Relaxed structures from a DFT study of the reaction Ga* + ZrCl4(g) → [1 Zr in Ga's place, with 1 Cl adsorbed]* + GaCl3(g) at a top Ga atom (originally bonded to 3 O) on bare β-Ga2O3(010)

They can include metastable forms and reference structures, such as a clean host or a free molecule. Learned potentials proposed many of the starting structures, and made any amorphous part.

A slab (ClGa47O72Zr), relaxed in r2SCAN+rVV10 with the first 40 atoms held:
121
Lattice="11.595 0 0 -2.9132 11.8541 0 0 0 27.5" pbc="T T F"
O 1.456 0.069 6.014
O 7.253 0.069 6.014
O 1.499 3.641 6.036
O 7.296 3.641 6.036
O 4.134 3.983 6
O 9.931 3.983 6
O -1.263 7.878 6
O 4.535 7.878 6
O 1.372 8.219 6.035
O 7.17 8.219 6.035
O 1.416 11.791 6.014
O 7.213 11.791 6.014
Ga 1.415 1.8 6.404
Ga 7.213 1.8 6.404
Ga -0.049 4.481 6.366
Ga 5.748 4.481 6.366
Ga 2.92 7.38 6.366
Ga 8.718 7.38 6.366
Ga 1.456 10.06 6.404
Ga 7.253 10.06 6.404
Ga 4.34 0.983 7.488
Ga 10.137 0.983 7.488
Ga 3.006 4.064 7.471
Ga 8.803 4.064 7.471
Ga -0.135 7.796 7.471
Ga 5.663 7.796 7.471
Ga -1.469 10.877 7.488
Ga 4.329 10.877 7.488
O 0.099 5.854 7.574
O 5.896 5.854 7.574
O 2.772 6.006 7.574
O 8.57 6.006 7.574
O 0.068 2.008 7.723
O 5.866 2.008 7.723
O 2.818 2.07 7.684
O 8.616 2.07 7.684
O 0.053 9.79 7.684
O 5.85 9.79 7.684
O 2.803 9.852 7.722
O 8.6 9.852 7.722
O -1.339 7.768 9.045
O 4.456 7.753 9.047
O 7.291 0.005 9.093
O 10.08 0.045 9.123
O 1.526 3.892 9.148
O 7.385 3.904 9.14
O 4.173 4.11 9.05
O 9.975 4.104 9.117
O 1.293 7.951 9.147
O 7.076 7.975 9.109
O -1.41 11.843 9.107
O 1.406 11.84 9.058
Ga 7.16 1.925 9.2
Ga 5.813 4.912 9.194
Ga 0.001 4.963 9.228
Ga 2.841 6.902 9.22
Ga 8.622 6.94 9.181
Ga 1.555 9.933 9.244
Ga 7.327 9.972 9.189
Ga 1.29 1.909 9.284
Ga 4.282 1.102 10.497
Ga -0.209 7.838 10.547
Ga 5.601 7.796 10.548
O 5.882 1.996 10.615
O 2.749 2.096 10.596
Ga 3.01 4.012 10.55
Ga 8.822 4.083 10.648
O 0.147 9.741 10.648
O 5.898 9.763 10.612
O 8.583 9.903 10.635
Ga -1.393 10.806 10.608
Ga 4.373 10.817 10.597
Ga 10.089 1.069 10.677
O 8.524 2.117 10.715
O 2.731 5.898 10.745
O 5.889 5.91 10.713
O 8.616 6.004 10.74
O 2.8 9.894 10.712
O 0.151 1.817 10.809
O 0.016 5.948 10.786
O 4.167 0.019 11.941
O 4.306 3.917 12.024
O 4.354 7.788 12.011
Ga 6.974 1.955 12.133
O -1.387 8.094 12.102
Ga 7.345 10.002 12.064
O 4.399 11.845 12.103
O 7.017 11.831 12.125
O 9.97 4.013 12.209
O 7.073 8.132 12.215
O 1.46 3.695 12.287
O 7.33 3.862 12.336
Ga 8.64 7.076 12.272
Ga 1.725 10.055 12.276
O -1.365 11.609 12.274
Ga 0.005 4.886 12.387
Ga 5.779 4.995 12.354
Ga 2.829 6.806 12.402
Ga 1.242 1.722 12.479
O 1.471 8.159 12.486
Ga 3.015 3.895 13.399
Ga 5.574 7.79 13.45
Ga -0.111 7.739 13.535
Ga -1.624 10.285 13.538
Ga 4.481 0.851 13.564
Ga 8.751 4.435 13.622
O 3.024 2.024 13.688
O 6.161 1.56 13.762
O 2.92 5.65 13.788
O 0.051 6 13.787
O 5.826 6.06 13.796
O 8.704 6.203 13.798
O 8.192 10.308 13.797
Ga 10.428 0.348 13.934
O 0.136 1.539 13.914
O 5.161 9.47 13.98
O 2.261 10.874 13.967
Zr 4.377 11.263 14.036
O -0.34 9.371 14.31
O 8.85 0.277 14.781
Cl 8.837 3.259 15.365

A slab (ClGa47O72Zr), relaxed in r2SCAN+rVV10 with the first 40 atoms held:
121
Lattice="11.595 0 0 -2.9132 11.8541 0 0 0 27.5" pbc="T T F"
O 1.456 0.069 6.014
O 7.253 0.069 6.014
O 1.499 3.641 6.036
O 7.296 3.641 6.036
O 4.134 3.983 6
O 9.931 3.983 6
O -1.263 7.878 6
O 4.535 7.878 6
O 1.372 8.219 6.035
O 7.17 8.219 6.035
O 1.416 11.791 6.014
O 7.213 11.791 6.014
Ga 1.415 1.8 6.404
Ga 7.213 1.8 6.404
Ga -0.049 4.481 6.366
Ga 5.748 4.481 6.366
Ga 2.92 7.38 6.366
Ga 8.718 7.38 6.366
Ga 1.456 10.06 6.404
Ga 7.253 10.06 6.404
Ga 4.34 0.983 7.488
Ga 10.137 0.983 7.488
Ga 3.006 4.064 7.471
Ga 8.803 4.064 7.471
Ga -0.135 7.796 7.471
Ga 5.663 7.796 7.471
Ga -1.469 10.877 7.488
Ga 4.329 10.877 7.488
O 0.099 5.854 7.574
O 5.896 5.854 7.574
O 2.772 6.006 7.574
O 8.57 6.006 7.574
O 0.068 2.008 7.723
O 5.866 2.008 7.723
O 2.818 2.07 7.684
O 8.616 2.07 7.684
O 0.053 9.79 7.684
O 5.85 9.79 7.684
O 2.803 9.852 7.722
O 8.6 9.852 7.722
O 10.004 4.089 9.038
O 4.473 7.785 9.048
O 1.497 0 9.092
O 4.295 0.004 9.089
O 10.08 0.033 9.126
O 1.561 3.872 9.138
O 7.372 3.881 9.122
O 4.192 4.062 9.057
O -1.318 7.788 9.054
O 1.312 7.976 9.138
O 7.104 7.984 9.107
O 4.362 11.84 9.098
Ga 7.128 1.895 9.236
Ga 0.028 4.935 9.199
Ga 5.812 4.908 9.189
Ga 2.863 6.924 9.203
Ga 8.652 6.95 9.187
Ga 1.536 9.95 9.24
Ga 7.341 9.972 9.244
Ga 1.317 1.905 9.25
Ga 8.836 4.061 10.515
Ga -0.15 7.843 10.545
Ga 5.67 7.823 10.529
Ga 4.318 1.02 10.595
Ga 3.026 3.989 10.559
O 5.91 9.783 10.637
Ga 4.349 10.767 10.585
Ga -1.454 10.851 10.608
Ga 10.095 1.006 10.689
O 0.126 1.855 10.741
O 5.927 1.9 10.74
O 2.77 2.055 10.661
O 8.562 2.097 10.659
O 0.071 5.946 10.715
O 2.821 5.886 10.704
O 5.837 5.923 10.691
O 8.615 5.954 10.706
O 0.096 9.797 10.67
O 2.714 9.983 10.737
O 8.524 9.999 10.738
O 10.066 4.001 12.012
O 4.38 7.882 11.998
O 4.292 3.904 12.109
O -1.383 7.937 12.082
O 7.141 8.008 12.111
O 4.501 11.84 12.077
O 4.215 0.063 12.198
Ga 7.198 1.939 12.234
O 1.504 3.806 12.178
O 7.242 3.885 12.177
O 1.409 8.02 12.172
O -1.366 11.785 12.236
O 10.034 0.059 12.294
Ga 0.013 4.96 12.317
Ga 5.766 5.028 12.327
Ga 2.885 6.862 12.303
Ga 8.663 6.927 12.323
Ga 1.591 9.985 12.327
Ga 7.326 9.987 12.328
Ga 1.187 1.849 12.353
Ga 2.935 4.088 13.422
Ga 8.754 4.136 13.353
Ga -0.033 7.733 13.395
Ga 5.674 7.821 13.354
Ga -1.507 10.389 13.425
Ga 4.424 1.375 13.461
O 8.648 2.305 13.615
O 5.705 9.654 13.635
Ga 10.128 1.202 13.786
O 0.141 1.915 13.848
O 2.864 5.826 13.782
O 8.669 5.859 13.779
O 0.01 6.006 13.791
O 5.763 6.092 13.787
O 0.07 9.583 13.764
O 8.48 9.86 13.788
O 2.792 10.142 13.781
O 6.156 1.367 13.851
O 2.953 2.28 13.878
Zr 4.356 11.156 13.909
Cl 9.195 0.122 15.596

A slab (ClGa47O72Zr), relaxed in r2SCAN+rVV10 with the first 40 atoms held:
121
Lattice="11.595 0 0 -2.9132 11.8541 0 0 0 27.5" pbc="T T F"
O 1.456 0.069 6.014
O 7.253 0.069 6.014
O 1.499 3.641 6.036
O 7.296 3.641 6.036
O 4.134 3.983 6
O 9.931 3.983 6
O -1.263 7.878 6
O 4.535 7.878 6
O 1.372 8.219 6.035
O 7.17 8.219 6.035
O 1.416 11.791 6.014
O 7.213 11.791 6.014
Ga 1.415 1.8 6.404
Ga 7.213 1.8 6.404
Ga -0.049 4.481 6.366
Ga 5.748 4.481 6.366
Ga 2.92 7.38 6.366
Ga 8.718 7.38 6.366
Ga 1.456 10.06 6.404
Ga 7.253 10.06 6.404
Ga 4.34 0.983 7.488
Ga 10.137 0.983 7.488
Ga 3.006 4.064 7.471
Ga 8.803 4.064 7.471
Ga -0.135 7.796 7.471
Ga 5.663 7.796 7.471
Ga -1.469 10.877 7.488
Ga 4.329 10.877 7.488
O 0.099 5.854 7.574
O 5.896 5.854 7.574
O 2.772 6.006 7.574
O 8.57 6.006 7.574
O 0.068 2.008 7.723
O 5.866 2.008 7.723
O 2.818 2.07 7.684
O 8.616 2.07 7.684
O 0.053 9.79 7.684
O 5.85 9.79 7.684
O 2.803 9.852 7.722
O 8.6 9.852 7.722
O 4.207 4.079 9.048
O 10.007 4.067 9.041
O 4.48 7.79 9.035
O 4.293 0.024 9.11
O 7.268 0.001 9.093
O 10.078 0.015 9.097
O 1.581 3.872 9.108
O -1.33 7.768 9.052
O 1.284 7.971 9.099
O 7.134 7.984 9.142
O -1.417 11.839 9.117
Ga 1.326 1.893 9.244
O 7.364 3.877 9.155
Ga 0.039 4.911 9.182
Ga 5.816 4.937 9.208
Ga 8.656 6.909 9.214
Ga 2.854 6.962 9.175
Ga 1.513 9.963 9.219
Ga 7.107 1.901 9.25
Ga 7.358 9.96 9.273
Ga 3.024 4.047 10.531
Ga 8.863 4.012 10.523
Ga -0.145 7.802 10.53
Ga 5.655 7.874 10.522
Ga 10.113 1.004 10.617
O 5.896 9.789 10.599
Ga 4.337 10.753 10.557
Ga 4.299 1.009 10.653
O 0.134 1.879 10.738
O 2.771 2.075 10.665
O 8.554 2.089 10.69
O 0.015 5.888 10.707
O 2.835 5.947 10.672
O 8.611 5.891 10.742
O 5.903 5.985 10.7
O 0.097 9.78 10.651
O 2.715 9.938 10.69
Ga -1.426 10.865 10.678
O 5.899 1.905 10.752
O 8.526 10.071 10.789
O 4.299 4.057 12.02
O -1.396 7.867 12.025
O 4.425 7.94 12.028
O 1.541 3.898 12.086
O 10.036 3.87 12.12
O 1.382 7.945 12.075
O 4.473 11.835 12.062
O 7.231 8.131 12.227
Ga 1.522 9.912 12.238
O 1.329 11.85 12.208
O 10.037 0.135 12.282
Ga 1.404 1.915 12.3
Ga 7.028 1.904 12.292
O 7.156 3.821 12.322
Ga -0.01 4.924 12.319
Ga 5.77 5.108 12.345
Ga 2.918 6.897 12.282
Ga 8.657 6.914 12.34
O -1.311 11.846 12.26
Ga 7.556 10.074 12.477
Ga 2.978 4.158 13.35
Ga -0.064 7.7 13.34
Ga 10.25 1.615 13.366
Ga 8.664 4.119 13.424
Ga 5.724 7.928 13.386
O 2.98 2.343 13.629
O 0.111 9.512 13.634
O 2.831 9.992 13.642
Ga 4.242 1.045 13.74
Ga -1.278 10.711 13.739
O 0.27 2.065 13.778
O 8.615 2.254 13.81
O 8.654 5.847 13.8
O 2.886 5.88 13.777
O -0.017 5.98 13.781
O 5.805 6.183 13.794
O 5.788 9.757 13.797
O 6.062 1.218 13.927
O 8.674 10.089 13.929
Zr 4.26 11.119 13.861
Cl 0.072 11.832 15.368

A slab (ClGa47O72Zr), relaxed in r2SCAN+rVV10 with the first 40 atoms held:
121
Lattice="11.595 0 0 -2.9132 11.8541 0 0 0 27.5" pbc="T T F"
O 1.456 0.069 6.014
O 7.253 0.069 6.014
O 1.499 3.641 6.036
O 7.296 3.641 6.036
O 4.134 3.983 6
O 9.931 3.983 6
O -1.263 7.878 6
O 4.535 7.878 6
O 1.372 8.219 6.035
O 7.17 8.219 6.035
O 1.416 11.791 6.014
O 7.213 11.791 6.014
Ga 1.415 1.8 6.404
Ga 7.213 1.8 6.404
Ga -0.049 4.481 6.366
Ga 5.748 4.481 6.366
Ga 2.92 7.38 6.366
Ga 8.718 7.38 6.366
Ga 1.456 10.06 6.404
Ga 7.253 10.06 6.404
Ga 4.34 0.983 7.488
Ga 10.137 0.983 7.488
Ga 3.006 4.064 7.471
Ga 8.803 4.064 7.471
Ga -0.135 7.796 7.471
Ga 5.663 7.796 7.471
Ga -1.469 10.877 7.488
Ga 4.329 10.877 7.488
O 0.099 5.854 7.574
O 5.896 5.854 7.574
O 2.772 6.006 7.574
O 8.57 6.006 7.574
O 0.068 2.008 7.723
O 5.866 2.008 7.723
O 2.818 2.07 7.684
O 8.616 2.07 7.684
O 0.053 9.79 7.684
O 5.85 9.79 7.684
O 2.803 9.852 7.722
O 8.6 9.852 7.722
O 4.213 4.064 9.03
O 9.983 4.103 9.045
O -1.336 7.774 9.03
O 4.444 7.799 9.024
O 4.312 0.034 9.148
O 10.098 0.022 9.108
O 1.576 3.861 9.118
O 7.364 3.873 9.133
O 1.293 7.987 9.13
O 7.078 8.001 9.121
O -1.405 11.847 9.095
O 4.367 11.818 9.144
Ga 7.128 1.876 9.207
Ga 0.032 4.903 9.188
Ga 5.816 4.929 9.189
Ga 2.842 6.933 9.189
Ga 8.623 6.963 9.191
Ga 1.554 9.975 9.204
Ga 7.298 9.972 9.225
Ga 1.363 1.893 9.252
Ga 3.05 3.978 10.527
Ga 8.813 4.109 10.522
Ga -0.192 7.776 10.514
Ga 5.591 7.878 10.533
O 2.814 2.05 10.639
O 8.617 2.065 10.611
O 0.066 9.781 10.619
O 5.875 9.799 10.64
Ga -1.448 10.893 10.642
Ga 4.34 1.009 10.739
Ga 10.166 0.992 10.664
O 0.174 1.848 10.741
O 0.059 5.901 10.707
O 2.801 5.873 10.662
O 5.862 5.988 10.662
O 8.575 6.005 10.734
O 8.583 9.943 10.656
Ga 4.342 10.837 10.729
O 5.982 1.84 10.767
O 2.703 9.997 10.757
O 4.313 3.967 12.007
O 10.04 3.99 12.014
O -1.41 7.884 12.043
O 4.354 7.866 11.988
Ga 7.369 1.909 12.079
O 7.264 3.889 12.079
O 1.402 7.975 12.11
Ga 1.322 9.937 12.084
O 1.505 3.793 12.184
O 7.119 11.834 12.215
Ga 0.007 4.923 12.329
Ga 5.786 5.046 12.269
Ga 2.872 6.809 12.271
O 7.091 8.152 12.335
Ga 7.639 10.002 12.275
O -1.335 11.805 12.258
O 1.369 11.824 12.328
O 4.4 11.841 12.328
Ga 1.198 1.862 12.412
Ga 8.595 6.959 12.38
Ga 8.72 4.123 13.344
Ga -0.065 7.715 13.344
Ga 3.013 4.034 13.366
Ga 5.514 7.804 13.479
O 8.508 2.285 13.598
O 0.159 9.558 13.624
O 2.993 2.227 13.718
O 2.891 5.777 13.749
O 5.795 6.056 13.748
Ga 10.025 1.076 13.813
O -0.002 1.897 13.794
O 8.657 5.839 13.794
O 0.015 6.002 13.78
O 8.638 9.917 13.8
Ga -1.362 10.667 13.756
Ga 4.109 0.808 14.026
O 4.871 9.313 14.247
Zr 4.491 11.234 14.303
O 5.689 0.363 14.742
O 9.068 0.051 14.956
Cl -0.453 11.772 15.495
